Relaxed surfaces of LiIn2I3 (Pnma)

Miller indices refer to the conventional cell with roughly a = 13.5 Å, b = 4.6 Å, c = 14.4 Å. A slab's termination, or an adsorbate's site, needn't be the most stable one. Unless it was free, the lattice is the bulk crystal's, which may come from another functional.

A (113) slab (48 I, 32 In and 16 Li atoms), relaxed in r2SCAN with the first 42 atoms held:
96
Lattice="14.3397 0 0 4.5271 19.5448 0 0 0 27.0093" pbc="T T F"
I 7.422 4.697 11.211
In 9.783 7.093 11.169
I 8.423 19.003 11.442
In 4.078 3.113 11.539
Li 13.692 9.123 11.512
I 11.27 10.456 11.606
Li 16.117 18.858 11.552
I 7.046 9.026 11.666
In 13.511 13.074 11.712
In 8.374 12.415 12.053
I 14.839 16.463 12.098
In 13.28 2.831 12.226
Li 5.768 6.63 12.212
I 10.615 15.033 12.159
I 13.461 6.485 12.323
Li 8.192 16.366 12.253
I 9.936 1.246 12.554
In 12.102 18.395 12.596
In 4.178 15.367 12.805
I 18.539 19.069 12.872
I 15.346 10.29 13.349
I 5.03 12.227 13.66
I 1.836 3.448 14.137
In 1.858 7.15 14.204
In 8.274 4.121 14.414
I 5.913 1.725 14.456
I 6.914 16.032 14.687
In 2.569 0.141 14.784
Li 12.183 6.151 14.757
Li 14.608 15.886 14.797
I 5.537 6.054 14.911
I 9.761 7.484 14.851
In 12.002 10.102 14.957
In 6.865 9.443 15.298
I 13.33 13.491 15.343
I 9.106 12.061 15.403
Li 4.259 3.658 15.457
Li 6.683 13.394 15.498
In 16.298 19.404 15.471
I 11.952 3.513 15.567
In 10.593 15.423 15.841
I 12.954 17.819 15.799
I 8.022 17.98 7.229
In 5.365 13.014 7.725
I 4.808 9.925 7.772
I 9.062 7.728 8.068
In 11.171 10.3 8.224
I 5.335 2.589 8.361
I 12.794 13.5 8.377
In 5.883 5.741 8.497
Li 15.035 12.007 8.549
I 8.497 12.078 8.569
Li 13.052 2.121 8.675
In 14.731 16.161 8.714
In 9.724 15.615 8.788
I 16.315 19.339 8.847
Li 9.62 19.459 8.834
Li 7.271 9.599 8.889
I 14.833 9.395 9.052
I 12.093 18.122 9.1
I 11.542 4.233 9.203
In 14.552 5.689 9.217
In 9.053 1.85 9.411
In 5.827 18.421 9.515
I 1.179 2.563 9.643
I 17.002 13.316 9.794
I 6.513 15.196 10.455
I 3.425 6.407 10.792
In 3.422 10.075 10.824
In 16.953 12.442 16.185
I 16.95 16.11 16.217
I 13.863 7.321 16.554
I 3.374 9.201 17.215
I 0.33 0.409 17.366
In 14.549 4.096 17.494
In 6.795 1.122 17.598
In 5.824 16.828 17.792
I 8.834 18.284 17.806
I 8.282 4.395 17.909
I 5.543 13.122 17.957
Li 13.104 12.918 18.121
Li 10.756 3.058 18.175
I 4.061 3.178 18.163
In 10.652 6.902 18.222
Li 2.797 0.851 18.334
In 5.644 6.355 18.296
I 11.879 10.438 18.441
Li 5.34 10.51 18.46
In 14.493 16.776 18.512
I 10.514 0.383 18.649
I 7.582 9.017 18.632
In 9.205 12.216 18.786
I 11.314 14.788 18.942
I 15.567 12.591 19.237
In 15.01 9.503 19.285
I 12.354 4.537 19.78

A (102) slab (24 I, 16 In and 8 Li atoms), relaxed in r2SCAN:
48
Lattice="4.6518 0 0 0 30.7196 0 0 0 25.5888" pbc="T T F"
I 1.163 29.404 7.141
In 1.163 26.198 7.39
In 3.489 20.765 7.47
I 3.489 14.7 7.579
I 3.489 4.563 8.018
I 1.163 18.649 8.307
Li 1.163 13.597 8.441
I 1.163 10.773 8.562
Li 3.489 29.299 8.573
In 1.163 7.558 8.717
In 1.163 2.33 8.758
I 1.163 22.802 9.295
I 3.489 26.671 9.579
In 3.489 16.367 10.286
Li 1.163 20.277 10.5
Li 3.489 5.027 10.687
I 3.489 0.244 10.833
In 3.489 11.558 10.864
I 3.489 7.749 11.116
I 1.163 14.202 11.228
I 1.163 3.893 11.695
In 3.489 23.444 11.741
In 1.163 28.696 11.811
I 3.489 20.2 11.946
I 1.163 10.519 13.643
In 3.489 2.024 13.778
In 1.163 7.275 13.848
I 3.489 26.826 13.894
I 3.489 16.518 14.36
I 1.163 22.97 14.472
In 1.163 19.162 14.724
I 1.163 30.476 14.756
Li 1.163 25.693 14.901
Li 3.489 10.442 15.088
In 1.163 14.352 15.303
I 1.163 4.048 16.01
I 3.489 7.918 16.294
In 3.489 28.389 16.831
In 3.489 23.161 16.872
Li 1.163 1.421 17.016
I 3.489 19.947 17.026
Li 3.489 17.122 17.148
I 3.489 12.071 17.281
I 1.163 26.156 17.571
I 1.163 16.019 18.01
In 1.163 9.955 18.118
In 3.489 4.522 18.199
I 3.489 1.316 18.448

A (103) slab (36 I, 24 In and 12 Li atoms), relaxed in r2SCAN:
72
Lattice="4.6518 0 0 0 43.1698 0 0 0 29.7574" pbc="T T F"
I 1.163 28.3 7.126
I 3.489 34.286 7.158
In 1.163 36.865 7.35
In 1.163 25.144 7.878
In 1.163 31.971 8.365
Li 3.489 28.37 8.569
In 3.489 19.711 8.768
I 3.489 37.801 9.547
I 3.489 13.735 9.838
Li 3.489 35.086 9.787
I 1.163 17.755 9.927
I 3.489 25.943 9.958
I 1.163 22.036 10.227
I 3.489 30.414 10.473
Li 1.163 12.769 10.857
I 1.163 34.093 10.874
I 1.163 9.996 11.451
Li 1.163 19.73 11.817
I 1.163 41.076 11.783
I 3.489 3.775 11.853
In 1.163 28.334 11.934
In 1.163 6.824 12.087
In 3.489 15.802 12.257
In 1.163 37.888 12.373
In 3.489 23.054 12.55
In 1.163 1.636 12.901
Li 3.489 41.09 13.196
I 3.489 19.878 13.254
In 3.489 32.759 13.413
I 1.163 13.802 13.518
In 3.489 11.118 13.597
I 3.489 26.733 14.157
Li 3.489 4.623 14.418
I 3.489 7.379 14.437
I 1.163 30.473 14.528
I 3.489 38.721 14.663
I 1.163 34.832 15.095
I 3.489 43.081 15.229
I 1.163 23.005 15.321
Li 1.163 25.761 15.34
I 1.163 3.651 15.6
I 3.489 16.582 16.239
In 1.163 19.266 16.161
In 1.163 40.795 16.344
I 1.163 10.506 16.504
Li 1.163 32.464 16.562
In 3.489 28.748 16.856
In 1.163 7.33 17.208
In 3.489 35.666 17.384
In 1.163 14.582 17.501
In 3.489 23.56 17.67
In 3.489 2.05 17.823
Li 3.489 10.654 17.941
I 1.163 26.609 17.904
I 3.489 32.478 17.974
I 3.489 20.388 18.307
Li 3.489 17.615 18.9
I 3.489 39.461 18.883
I 1.163 43.139 19.284
I 3.489 8.348 19.53
I 1.163 4.441 19.799
I 3.489 12.629 19.83
I 1.163 16.648 19.919
Li 1.163 38.468 19.97
I 1.163 35.752 20.21
In 1.163 10.672 20.99
Li 1.163 2.014 21.189
In 3.489 41.583 21.393
In 3.489 5.24 21.879
In 3.489 36.689 22.407
I 3.489 2.084 22.631
I 1.163 39.267 22.599

A (103) slab (60 I, 40 In and 20 Li atoms), relaxed in r2SCAN:
120
Lattice="4.6518 0 0 0 43.1698 0 0 0 38.8148" pbc="T T F"
I 3.489 34.154 7.239
I 1.163 28.21 7.322
In 1.163 36.81 7.364
In 1.163 25.071 8.113
In 1.163 31.921 8.451
Li 3.489 28.311 8.757
In 3.489 19.866 8.905
I 3.489 37.751 9.508
I 3.489 13.804 9.776
Li 3.489 35.053 9.835
I 1.163 17.858 9.992
I 3.489 25.903 10.182
I 1.163 22.073 10.508
I 3.489 30.36 10.652
Li 1.163 12.794 10.77
I 1.163 34.055 10.947
I 1.163 10.025 11.24
I 3.489 3.774 11.679
In 1.163 6.78 11.847
I 1.163 41.044 11.763
Li 1.163 19.717 11.983
In 1.163 28.302 12.093
In 3.489 15.812 12.215
In 1.163 37.908 12.441
In 1.163 1.65 12.795
In 3.489 23.069 12.873
Li 3.489 41.111 13.195
In 3.489 10.999 13.419
In 3.489 32.779 13.44
I 1.163 13.816 13.461
I 3.489 19.828 13.465
Li 3.489 4.643 14.242
I 3.489 7.409 14.162
I 3.489 26.693 14.371
I 1.163 30.505 14.68
I 3.489 38.736 14.685
I 1.163 34.906 15.123
I 3.489 43.123 15.155
I 1.163 3.694 15.419
Li 1.163 25.68 15.502
I 1.163 22.923 15.576
I 3.489 16.548 16.197
In 1.163 19.232 16.244
I 1.163 10.565 16.331
In 1.163 40.996 16.442
Li 1.163 32.578 16.542
In 1.163 7.279 17.045
In 3.489 28.812 17.049
In 1.163 14.287 17.236
In 3.489 36.017 17.333
In 3.489 2.205 17.828
Li 3.489 10.623 17.795
In 3.489 23.635 18.03
I 3.489 32.616 18.023
I 1.163 26.617 18.067
I 3.489 20.215 18.658
Li 3.489 17.424 18.781
I 3.489 39.469 18.913
I 1.163 0.055 19.214
I 3.489 8.288 19.234
I 1.163 4.498 19.581
I 3.489 12.731 19.601
I 1.163 16.487 19.901
Li 1.163 38.532 20.033
I 1.163 35.74 20.157
I 3.489 29.339 20.748
I 1.163 23.34 20.791
In 1.163 32.321 20.785
Li 1.163 2.163 21.019
In 1.163 10.581 20.987
In 1.163 19.939 21.482
In 3.489 41.668 21.578
In 3.489 5.506 21.77
In 1.163 27.144 21.765
Li 3.489 23.378 22.273
In 3.489 14.96 22.373
I 3.489 2.221 22.484
In 3.489 36.724 22.571
I 1.163 39.407 22.618
I 3.489 33.032 23.239
Li 3.489 30.275 23.313
I 3.489 9.092 23.395
I 1.163 12.833 23.66
I 3.489 21.049 23.692
I 1.163 17.22 24.13
I 3.489 25.451 24.135
I 1.163 29.262 24.444
Li 1.163 8.143 24.573
I 1.163 5.377 24.653
I 1.163 36.127 25.349
In 1.163 1.787 25.395
In 1.163 23.177 25.375
I 3.489 42.139 25.354
Li 1.163 14.845 25.619
In 1.163 32.886 25.942
In 3.489 11.136 26.019
In 3.489 18.048 26.374
In 1.163 40.143 26.6
In 3.489 27.654 26.721
Li 3.489 36.238 26.831
In 3.489 6.006 26.967
I 1.163 9.012 27.136
I 3.489 14.912 27.052
I 3.489 2.761 27.574
I 3.489 21.9 27.867
Li 3.489 43.162 28.045
I 1.163 25.596 28.163
I 3.489 33.883 28.307
I 1.163 30.053 28.633
I 3.489 38.098 28.823
Li 1.163 20.903 28.98
I 1.163 42.152 29.039
I 1.163 18.204 29.307
In 1.163 36.09 29.91
Li 1.163 27.645 30.058
In 3.489 24.034 30.364
In 3.489 30.884 30.702
In 3.489 19.146 31.45
I 3.489 27.746 31.493
I 1.163 21.801 31.575

A (111) slab (36 I, 24 In and 12 Li atoms), relaxed in r2SCAN with the first 32 atoms held:
72
Lattice="14.3397 0 0 1.509 15.07 0 0 0 29.1965" pbc="T T F"
I 7.597 9.719 11.758
In 4.078 15.049 12.123
In 10.493 7.759 12.198
In 1.16 10.299 12.198
In 14.689 4.771 12.79
In 5.356 7.311 12.79
In 11.771 0.021 12.865
I 8.252 5.351 13.23
I 3.896 11.71 13.61
Li 10.674 4.107 13.719
Li 11.59 11.626 13.772
I 9.936 13.802 13.843
I 4.028 4.086 13.9
I 0.327 1.401 14.324
In 6.765 2.128 14.284
I 2.012 7.833 14.321
I 12.328 5.952 14.875
In 7.575 11.658 14.913
I 14.012 12.385 14.872
I 10.312 9.699 15.296
Li 2.75 2.159 15.425
I 5.913 15.053 15.353
Li 3.665 9.678 15.477
I 10.443 2.076 15.587
I 6.088 8.434 15.966
In 2.569 13.764 16.332
In 8.984 6.474 16.407
In 13.99 9.015 16.406
In 13.18 3.486 16.999
In 3.847 6.026 16.998
In 11.771 13.806 17.073
I 6.743 4.066 17.439
I 13.271 4.449 7.21
In 1.584 5.688 8.474
In 13.247 1.627 8.843
In 6.607 8.339 8.845
I 9.647 6.697 9.16
Li 12.12 5.547 9.388
I 11.538 15.063 9.6
I 5.5 5.464 9.806
Li 13.128 12.957 9.934
I 3.566 9.229 9.999
I 1.805 2.791 10.177
In 8.332 3.836 10.18
I 13.986 7.14 10.606
In 9.218 13.227 10.723
I 15.588 13.667 10.743
I 11.789 10.956 11.112
I 5.921 1.232 11.234
Li 4.29 3.408 11.212
I 11.894 3.415 11.334
Li 5.124 10.697 11.487
Li 9.215 3.088 17.709
I 2.446 10.37 17.863
Li 10.05 10.377 17.985
I 8.419 12.553 17.962
I 2.551 2.829 18.084
I 13.091 0.118 18.454
In 5.122 0.558 18.474
I 14.694 6.645 18.591
In 6.008 9.949 19.017
I 12.535 10.994 19.02
I 10.774 4.556 19.197
Li 1.212 0.828 19.262
I 8.84 8.321 19.39
I 4.311 13.793 19.596
Li 2.22 8.239 19.809
I 4.693 7.089 20.036
In 7.733 5.446 20.351
In 15.432 12.158 20.353
In 12.756 8.097 20.722
I 1.069 9.336 21.986

A (213) slab (48 I, 32 In and 16 Li atoms), relaxed in r2SCAN with the first 51 atoms held:
96
Lattice="16.4482 0 0 7.8935 18.4441 0 0 0 29.4431" pbc="T T F"
I 2.588 2.997 11.556
I 17.87 13.44 11.653
I 18.2 17.793 11.81
In 13.88 0.319 12.111
I 14.696 3.887 12.067
I 9.646 14.557 12.545
In 10.462 18.125 12.501
I 6.141 0.651 12.803
I 6.472 5.004 12.959
In 8.858 2.607 13.139
I 21.754 15.447 13.056
In 21.077 11.809 13.166
Li 4.7 2.911 13.342
I 16.997 7.397 13.28
Li 8.787 12.073 13.417
In 8.287 8.144 13.451
I 10.812 5.699 13.714
I 10.899 10.351 13.896
Li 12.924 3.978 14.193
In 13.424 7.906 14.16
I 4.714 8.654 14.33
Li 17.011 13.14 14.269
In 17.082 4.242 14.445
In 12.853 13.443 14.471
I 16.405 0.603 14.554
I 15.239 11.046 14.651
I 15.569 15.399 14.807
I 12.065 1.493 15.065
In 19.142 16.37 15.109
I 7.015 12.164 15.543
In 7.831 15.731 15.499
I 11.404 16.702 15.801
I 3.841 2.611 15.957
In 6.226 0.214 16.137
I 19.123 13.054 16.054
In 18.446 9.415 16.163
Li 2.069 0.517 16.339
I 14.365 5.003 16.278
In 5.656 5.751 16.448
Li 6.155 9.679 16.414
I 8.181 3.306 16.712
I 8.268 7.957 16.893
Li 10.293 1.584 17.191
In 10.792 5.512 17.157
I 18.531 6.26 17.328
Li 14.38 10.746 17.266
In 14.45 1.848 17.442
In 10.222 11.05 17.468
I 12.608 8.652 17.648
I 21.667 16.654 17.552
I 12.938 13.006 17.805
In 10.028 16.639 7.525
I 9.82 13.598 8.294
I 5.172 5.185 8.635
I 20.391 15.768 8.589
Li 22.064 17.812 8.61
In 18.236 18.368 8.632
I 12.942 1.705 8.825
I 17.117 6.134 9.027
In 16.424 3.057 9.329
In 5.607 2.176 9.559
I 12.231 16.932 9.686
I 8.806 3.08 9.865
I 7.966 17.715 9.95
I 9.132 7.487 10.072
Li 7.33 5.421 10.261
In 7.23 14.229 10.265
Li 11.427 14.4 10.348
In 11.424 5.369 10.363
In 10.763 10.488 10.527
I 13.405 8.217 10.736
In 3.255 6.296 11.013
I 13.531 12.769 11.051
Li 15.535 6.466 11.189
Li 19.635 15.499 11.194
In 15.841 10.383 11.393
I 7.329 11.041 11.379
In 15.435 15.702 11.527
In 16.349 13.641 18.142
I 17.414 17.538 18.133
In 21.78 13.265 18.218
I 4.486 9.93 18.546
I 16.582 10.688 18.848
I 8.7 14.301 18.889
I 1.252 0.232 18.957
In 11.389 16.166 18.994
Li 7.46 16.635 19.015
In 2.987 3.61 19.103
Li 3.738 7.437 19.089
I 11.731 2.675 19.277
I 5.577 0.983 19.565
I 5.443 5.512 19.901
In 7.952 3.155 20.119
Li 15.664 18.047 20.151
In 19.52 18.206 20.586
I 9.094 0.537 22.219

A (213) slab (72 I, 48 In and 24 Li atoms), relaxed in r2SCAN with the first 51 atoms held:
144
Lattice="16.4482 0 0 7.8935 18.4441 0 0 0 35.4387" pbc="T T F"
I 16.405 0.603 14.554
I 15.239 11.046 14.651
I 15.569 15.399 14.807
I 12.065 1.493 15.065
In 19.142 16.37 15.109
I 7.015 12.164 15.543
In 7.831 15.731 15.499
I 11.404 16.702 15.801
I 3.841 2.611 15.957
In 6.226 0.214 16.137
I 19.123 13.054 16.054
In 18.446 9.415 16.163
Li 2.069 0.517 16.339
I 14.365 5.003 16.278
In 5.656 5.751 16.448
Li 6.155 9.679 16.414
I 8.181 3.306 16.712
I 8.268 7.957 16.893
Li 10.293 1.584 17.191
In 10.792 5.512 17.157
I 18.531 6.26 17.328
Li 14.38 10.746 17.266
In 14.45 1.848 17.442
In 10.222 11.05 17.468
I 12.608 8.652 17.648
I 21.667 16.654 17.552
I 12.938 13.006 17.805
In 16.511 13.976 18.107
I 17.327 17.544 18.063
I 4.384 9.77 18.541
In 21.648 13.338 18.496
I 8.773 14.308 18.798
I 1.209 0.217 18.955
I 16.492 10.66 19.051
In 11.489 16.264 19.135
In 15.815 7.021 19.161
I 11.734 2.61 19.275
Li 7.331 16.568 19.337
In 3.025 3.357 19.446
Li 3.524 7.286 19.412
I 5.549 0.912 19.71
I 5.636 5.564 19.891
In 8.161 3.119 20.155
Li 15.555 17.635 20.189
I 15.9 3.867 20.326
Li 11.748 8.353 20.264
In 19.713 17.899 20.44
In 7.591 8.656 20.466
I 19.036 14.26 20.55
I 9.976 6.259 20.646
I 10.307 10.612 20.803
In 10.003 16.656 7.497
I 9.761 13.614 8.256
I 5.177 5.164 8.585
I 20.389 15.744 8.592
Li 22.049 17.803 8.671
In 18.252 18.37 8.65
I 12.945 1.709 8.804
I 17.115 6.093 8.996
In 16.416 3.001 9.348
In 5.597 2.144 9.572
I 12.267 16.888 9.637
I 8.83 3.065 9.881
I 7.979 17.651 9.936
I 9.12 7.469 10.063
Li 7.337 5.382 10.212
In 11.456 5.32 10.317
In 7.196 14.235 10.252
Li 11.402 14.368 10.298
In 10.715 10.478 10.514
I 13.399 8.223 10.824
In 3.277 6.217 10.944
Li 15.536 6.47 11.142
I 13.542 12.801 11.065
Li 19.653 15.482 11.201
I 7.304 10.986 11.349
In 15.831 10.406 11.365
I 2.654 2.945 11.49
In 15.51 15.722 11.543
I 17.912 13.394 11.684
I 18.293 17.813 11.839
I 14.705 3.927 12.048
In 13.878 0.325 12.24
In 10.625 17.984 12.442
I 9.639 14.505 12.518
I 6.123 0.606 12.801
I 6.419 4.984 12.902
I 21.734 15.469 13.095
In 8.846 2.65 13.177
I 16.91 7.445 13.297
In 8.149 8.152 13.27
In 21.112 11.856 13.266
Li 4.701 2.882 13.361
Li 8.747 12.041 13.395
I 10.839 5.608 13.594
I 10.855 10.328 13.825
Li 12.936 3.957 14.206
In 13.515 7.87 14.193
I 4.671 8.67 14.347
Li 17.03 13.158 14.251
In 12.75 13.396 14.377
In 17.111 4.353 14.454
In 13.784 11.572 21.062
I 14.683 15.145 21.062
In 19.046 10.949 21.385
I 18.201 7.368 21.559
I 6.097 11.881 21.866
I 22.898 16.256 21.977
I 13.828 8.301 22.059
I 9.088 0.186 22.267
In 16.822 1.012 22.325
In 8.938 13.926 22.257
In 13.099 4.754 22.387
Li 17.325 4.839 22.44
Li 21.117 14.157 22.407
I 10.801 16.871 22.657
I 2.999 3.1 22.803
In 5.71 0.813 23.071
In 5.011 5.928 23.235
Li 12.956 15.26 23.246
Li 9.088 5.814 23.334
In 17.011 15.469 23.346
I 13.252 1.509 23.496
I 7.288 3.76 23.499
I 16.381 11.854 23.469
I 7.67 8.168 23.755
In 10.98 8.867 24.057
In 16.592 8.564 24.233
I 12.157 12.748 24.154
I 15.681 5.152 24.577
I 11.267 5.872 24.927
I 19.833 9.515 24.88
Li 18.624 11.869 24.936
In 6.062 11.348 25.034
I 20.308 13.913 25.012
Li 15.015 2.647 25.148
In 22.14 17.27 25.135
I 14.397 16.337 25.3
I 8.239 14.594 25.586
I 0.317 0.718 25.81
In 10.649 16.781 26.057
Li 10.44 13.238 26.212
In 14.301 13.413 26.595
I 11.789 14.186 28.252

A (211) slab (36 I, 24 In and 12 Li atoms), relaxed in r2SCAN with the first 38 atoms held:
72
Lattice="15.1453 0 0 -2.8575 16.1981 0 0 0 28.7117" pbc="T T F"
I 6.146 4.136 11.501
In 1.193 0.147 12.196
In 2.791 5.528 12.217
In 8.935 13.578 12.249
I -0.422 3.49 12.309
Li 2.422 9.685 12.28
Li 9.995 9.543 12.373
Li 5.15 1.815 12.631
Li 12.723 1.673 12.724
I 0.422 7.869 12.695
In 12.354 5.83 12.787
In -1.193 11.212 12.809
In 3.353 13.979 12.755
I 8.999 7.223 13.504
I 10.679 3.112 13.916
In 6.379 9.413 13.983
I 7.151 0.705 14.128
I 10.611 11.451 14.284
I -0.002 14.074 14.318
I 3.106 2.327 14.428
I 10.862 15.902 14.393
I 6.566 13.074 14.584
In 7.337 4.366 14.728
I 3.038 10.666 14.796
I 4.718 6.556 15.208
In -0.235 2.566 15.903
In 1.362 7.948 15.924
I 13.294 5.91 16.017
Li 0.994 12.105 15.987
In 7.506 15.998 15.957
Li 8.566 11.963 16.08
Li 3.722 4.235 16.339
Li 11.294 4.093 16.431
I -1.007 10.288 16.402
In 4.782 0.2 16.462
In 10.926 8.25 16.495
In 12.523 13.632 16.516
I 7.57 9.642 17.211
I 9.075 8.283 7.268
In 10.129 10.913 8.513
I 1.001 0.956 8.64
Li 10.805 7.178 8.916
In -0.009 14.117 8.913
In 13.809 3.218 9.19
Li 11.35 15.541 9.331
I 10.545 4.701 9.868
I 12.055 0.659 10.218
In 7.495 7.182 10.374
I 11.96 9.073 10.478
I 12.345 13.457 10.684
I 1.396 11.774 10.808
I 1.701 16.059 10.807
I 7.931 10.676 10.908
In 8.794 2.283 11.137
I 4.46 8.156 11.232
I 9.257 5.623 17.48
In 4.922 11.495 17.575
I 5.786 3.102 17.804
I 12.32 2.004 17.903
I 9.158 13.918 17.905
I 1.372 0.321 18.027
I 1.757 4.705 18.233
In 6.221 6.597 18.338
I 1.662 13.12 18.493
I 3.172 9.078 18.844
Li -0.491 14.436 19.381
In -0.093 10.56 19.522
Li 2.912 6.6 19.795
In 10.869 15.859 19.799
I 12.715 12.822 20.071
In 3.588 2.866 20.199
I 4.641 5.496 21.443

A (210) slab (36 I, 24 In and 12 Li atoms), relaxed in r2SCAN:
72
Lattice="14.4133 0 0 0 16.4482 0 0 0 25.8118" pbc="T T F"
I 13.622 3.486 7.178
I 7.998 11.71 7.178
In 6.341 2.547 7.894
In 0.866 10.771 7.894
In 11.84 5.975 8.025
In 9.78 14.199 8.025
I 3.109 1.831 8.334
Li 11.72 2.083 8.346
I 4.098 10.055 8.334
Li 9.9 10.308 8.346
I 5.411 5.487 8.589
I 1.796 13.711 8.589
I 9.944 3.766 9.539
I 11.676 11.99 9.539
I 9.041 8.145 9.662
I 12.579 16.369 9.662
In 2.907 7.521 10.067
In 4.299 15.745 10.067
In 0.343 2.546 10.177
Li 4.18 3.574 10.164
In 6.863 10.77 10.177
Li 3.026 11.798 10.164
I 13.497 6.073 10.764
I 8.123 14.297 10.764
I 6.321 2.033 11.051
I 0.885 10.257 11.051
In 7.244 5.714 11.351
In 14.376 13.938 11.351
In 9.942 0.555 11.799
Li 11.422 4.609 11.79
In 11.678 8.779 11.799
Li 10.198 12.833 11.79
I 2.066 0.019 12.344
I 2.862 4.493 12.333
I 5.141 8.243 12.344
I 4.344 12.717 12.333
I 12.347 2.612 13.468
I 10.069 6.362 13.479
I 9.273 10.836 13.468
I 11.551 14.586 13.479
In 4.471 2.076 14.013
Li 4.215 6.246 14.022
In 2.735 10.3 14.013
Li 2.991 14.47 14.022
In 0.037 5.141 14.461
In 7.169 13.365 14.461
I 8.092 0.598 14.761
I 13.528 8.822 14.761
I 6.29 4.783 15.047
I 0.916 13.007 15.047
In 14.07 0.085 15.634
Li 11.387 7.281 15.647
In 7.55 8.309 15.634
Li 10.233 15.506 15.647
In 10.114 3.334 15.745
In 11.506 11.559 15.745
I 1.834 2.71 16.149
I 5.372 10.934 16.149
I 2.737 7.089 16.273
I 4.469 15.313 16.273
I 12.618 5.368 17.223
I 9.002 13.592 17.223
Li 2.693 0.548 17.465
I 11.304 0.8 17.478
Li 4.514 8.772 17.465
I 10.315 9.024 17.478
In 4.634 4.881 17.787
In 2.573 13.105 17.787
In 8.073 0.084 17.918
In 13.547 8.308 17.918
I 6.415 7.37 18.634
I 0.792 15.594 18.634

A (312) slab (48 I, 32 In and 16 Li atoms), relaxed in r2SCAN with the first 36 atoms held:
96
Lattice="17.1551 0 0 -7.5683 17.9293 0 0 0 27.6704" pbc="T T F"
I 0.944 11.002 11.395
I 4.736 14.473 11.63
In -3.046 15.255 11.633
In 11.839 0.229 11.707
I 7.851 17.401 11.757
Li 11.662 8.029 12.132
Li 0.447 17.606 12.581
In 7.839 7.477 13.007
I 4.259 8.235 12.957
In -2 10.381 13.08
I 7.373 11.162 13.084
I -5.989 14.633 13.318
I 10.783 5.72 13.378
In 14.376 4.84 13.544
Li 1.823 9.435 13.5
In 2.014 13.85 13.506
I 5.58 0.041 13.848
I 0.057 7.368 13.78
I 11.575 10.221 13.822
I -0.057 2.894 13.89
In 2.779 5.421 14.126
Li 15.332 0.826 14.171
In 7.573 14.341 14.165
I 6.372 4.542 14.293
I -1.579 13.558 14.352
I 2.213 17.029 14.587
In -5.569 17.811 14.59
I 12.896 2.027 14.714
In 9.316 2.785 14.664
Li 9.139 10.585 15.089
Li 5.493 2.233 15.538
I 1.736 10.79 15.913
In 5.317 10.033 15.964
In -4.522 12.936 16.037
I 4.851 13.718 16.04
I 8.643 17.189 16.275
I 12.105 6.048 7.232
In -5.222 17.398 7.759
I -2.666 15.562 7.912
I 3.042 13.1 7.98
In 12.405 8.977 8.211
I 3.342 8.506 8.514
I 4.179 17.304 8.508
Li -4.466 13.754 8.63
In 5.939 14.752 8.616
In -0.315 12.961 8.807
I 10.232 14.811 8.76
Li 13.632 5.461 9.291
Li 2.858 15.24 9.663
In 10.162 4.958 10.027
I 6.863 5.719 10.116
In 0.819 7.53 10.125
I 9.865 8.605 10.145
In 4.155 11.051 10.313
Li 4.401 6.886 10.441
I -3.38 12.052 10.41
I 13.46 3.179 10.62
In -0.315 2.242 10.708
I 2.54 4.86 10.754
I -3.099 7.713 10.781
I 2.513 0.24 10.877
I 0.43 15.382 10.896
Li 10.24 16.157 11.175
I 8.859 1.959 11.295
In 5.65 3.064 11.33
In 10.145 11.765 11.323
In 11.505 7.198 16.341
In -0.558 16.426 16.347
I 8.296 8.303 16.375
Li -0.654 12.034 16.495
I -2.513 10.021 16.793
I 9.157 12.809 16.775
I 3.099 2.548 16.889
I 14.615 5.402 16.916
I 3.695 7.082 17.05
In 0.315 8.02 16.962
Li 12.754 3.376 17.23
I -4.188 16.139 17.26
In 5.432 17.141 17.357
I 7.29 1.656 17.525
In -0.819 2.732 17.545
I 10.293 4.543 17.555
In 6.994 5.304 17.643
Li 6.729 12.951 18.007
Li 3.523 4.801 18.379
I -0.645 13.38 18.91
In 9.902 15.23 18.863
Li -3.102 14.437 19.041
In 3.648 13.439 19.055
I 13.814 1.755 19.156
I 5.408 10.887 19.162
In 4.75 1.285 19.459
I 6.545 15.091 19.69
I -4.902 12.629 19.758
In -2.346 10.793 19.911
I 5.05 4.214 20.439
